Relaxed structures from a DFT study of these cases:
- bulk polar (Pca21) Hf0.5Zr0.5O2; ordered alloy, stress-free
- bulk hcp Ru; stress-free
- a shorted capacitor of polar (Pca21) Hf0.5Zr0.5O2 (111) between Ru(0001) electrodes; 6 cation planes thick, ordered alloy, hcp Ru strained to fit the film, abrupt single-domain model

They can include metastable forms, forms that only their symmetry keeps from distorting, and reference structures, such as a clean host or a free molecule. Many lattices were held, and may come from another functional. Learned potentials proposed many of the starting structures, and made any amorphous part.

A periodic stack of film and electrode (12 Hf, 47 O, 42 Ru and 12 Zr atoms), relaxed in r2SCAN+rVV10 with its third lattice vector free:
113
Lattice="-3.4862 6.227 0 -7.2698 0 0 1.6592 1.5643 30.6783" pbc="T T T"
Hf -8.947 3.217 0.149
O -3.534 1.997 0.505
O -9.026 5.393 0.92
O -6.93 2.926 0.97
O -0.633 0.391 1.716
O -4.598 3.757 1.953
O -6.807 6.232 2.084
O -1.86 3.207 2.257
Hf -3.556 2.05 2.726
O -5.47 1.164 2.822
Zr -7.274 2.098 2.864
Zr -8.661 5.279 2.962
Hf -5.161 5.35 3.061
O -6.947 4.115 3.516
O -1.741 1.228 3.82
O -3.208 5.106 3.889
O -4.079 2.533 4.646
O -8.094 5.82 4.993
O -6.824 2.133 5.09
O -5.347 5.334 5.204
O -1.68 3.29 5.748
Hf -7.001 4.149 5.714
Zr -3.481 4.231 5.81
Zr -1.396 1.167 5.906
Hf -5.152 1.257 5.995
O -3.176 6.241 6.468
O -3.21 0.997 6.83
O -5.195 3.356 6.766
O -7.524 4.603 7.647
O -0.843 1.703 7.97
O -3.015 4.266 8.029
O -5.354 1.208 8.124
O -5.173 5.441 8.706
Hf -3.212 6.263 8.698
Zr -7.002 6.356 8.747
Zr -4.9 3.324 8.853
Hf -1.358 3.383 8.956
O -3.214 2.136 9.409
O -6.663 3.013 9.821
O -8.676 5.485 9.764
O -3.669 6.647 10.691
O -4.213 3.958 10.795
O -6.596 6.381 10.939
O -1.558 3.355 11.069
Hf -3.223 2.219 11.593
Zr -7.078 2.219 11.789
Zr -8.248 5.363 11.91
Hf -4.991 5.512 11.865
O -5.27 1.19 12.081
O -6.54 4.216 12.254
O -1.537 1.375 12.626
O -3.906 3.032 13.22
O -1.48 4.274 13.656
O -7.183 6.229 13.669
O -6.827 2.379 13.928
O -4.668 5.454 13.892
Hf -4.835 1.54 14.447
Hf -6.761 4.422 14.622
Zr -1.047 1.162 14.83
Zr -3.142 4.289 14.854
O -2.513 6.413 15.058
O -2.901 2.022 15.226
O -5.074 3.431 15.346
Ru -9.356 6.79 17.2
Ru -3.107 1.571 17.284
Ru -0.573 2.479 17.325
Ru -7.278 5.095 17.274
Ru -4.646 5.991 17.345
Ru -5.221 3.365 17.364
Ru -2.553 4.217 17.437
Ru -4.75 1.815 19.318
Ru -2.098 2.699 19.405
Ru -6.787 3.636 19.387
Ru -4.147 4.503 19.418
Ru -1.52 5.41 19.405
Ru -6.194 6.278 19.37
Ru -3.557 7.172 19.354
Ru -3.205 1.54 21.465
Ru -0.55 2.426 21.476
Ru -5.223 3.302 21.468
Ru -2.588 4.214 21.478
Ru -7.248 5.109 21.476
Ru -4.633 6.004 21.474
Ru -9.282 6.897 21.468
Ru -4.739 1.824 23.619
Ru -2.103 2.717 23.599
Ru -6.784 3.614 23.617
Ru -4.161 4.493 23.593
Ru -1.528 5.4 23.624
Ru -6.195 6.268 23.615
Ru -3.554 7.172 23.632
Ru -3.163 1.553 25.695
Ru -0.571 2.419 25.744
Ru -5.227 3.323 25.696
Ru -2.6 4.211 25.681
Ru -7.273 5.081 25.747
Ru -4.612 5.981 25.714
Ru -2.013 6.88 25.777
Ru -4.634 1.931 27.749
Ru -2.099 2.698 27.719
Ru -4.117 4.503 27.684
Ru -6.162 6.248 27.697
Ru -6.769 3.546 27.763
Ru -1.583 5.372 27.807
Ru -3.642 7.137 27.83
O -6.144 5.99 29.668
O 0.567 3.167 29.821
O -4.01 2.62 29.865
O -1.631 5.733 29.922
O -3.803 6.89 30.223
Zr -3.541 4.729 30.525
Hf -1.876 7.734 30.525
Zr -5.679 7.774 30.557
